Monoclinic CuAgSiSSe2 from first principles

CuAgSiSSe2 was derived from Cu2SiSSe2 (Cmc21; itself a constructed crystal) by replacing 50% of the Cu by Ag in an ordered pattern.

How was it computed?
The geometry is from HSE06 (VASP, 500 eV cutoff) under symmetry constraints. Values from r2SCAN (VASP) and the machine-learned potential PET-OMAD-S follow a separate relaxation.

Computing times, on virtual CPUs of a shared Intel Xeon server
Method | k-points | One run
HSE06 (VASP) | 3×3×3 | 9.7 min on 16 CPUs
r2SCAN (VASP) | 4×4×4 | 4 min on 8 CPUs
MS0 (VASP) | 4×4×4 | 11 min on 2 CPUs
r2SCAN0 (VASP) | 2×2×2 | 7 min on 4 CPUs
PET-OMAD-S | n/a | under 1 s on 1 CPU
One run is the wall time to compute the 12-atom cell from scratch, at fixed geometry with those k-points, plus any analysis of its bands, orbitals and charges, which differs between methods. Semilocal runs correct the energies, forces and stresses of HSE06 (VASP) for a coarse k-mesh, and a single run's time leaves them out.

The formation energy's elemental references include the S8 molecule. The HSE06 k-mesh is coarse, which can put its gap about 0.05 eV off.

Where are the atoms?
data_CuAgSiSSe2
_symmetry_space_group_name_H-M 'P21'
_symmetry_Int_Tables_number 4
_cell_length_a 6.88
_cell_length_b 6.317
_cell_length_c 6.888
_cell_angle_alpha 90
_cell_angle_beta 119.84
_cell_angle_gamma 90
loop_
_atom_site_label
_atom_site_fract_x
_atom_site_fract_y
_atom_site_fract_z
Si1 0.3493 0.5199 0.3416
S1 0.3762 0.1618 0.3539
Cu1 0.32 0.0012 0.0291
Ag1 0.0009 0.0088 0.3064
Se1 0.3783 0.6247 0.0479
Se2 0.022 0.5919 0.3197

What does the calculation predict?
Method | Band gap (eV) | Formation energy (eV/atom) | Volume per atom (Å³) | Bulk modulus (GPa)
HSE06 | 1.94 | −0.424 | 21.64 | n/a
r2SCAN | 1.16 | −0.382 | 21.33 | n/a
PET-OMAD-S | n/a | −0.301 | 20.71 | 64

In HSE06 the gap is indirect. r2SCAN0 typically makes a semiconductor's gap 0.7 eV too wide. The hybrid r2SCAN0 in the program VASP disagrees on the band gap, giving 2.91 eV. Local-orbital LDA in the program GPAW disagrees on the band gap, giving 0.57 eV.

What is known of its stability?
At 0 K, PET-OMAD-S finds no imaginary vibration at the zone centre. Its HSE06 energy of mixing from Cu2SiSSe2 and Ag2SiSSe2 in the Cmc21 structure is +4 meV/atom.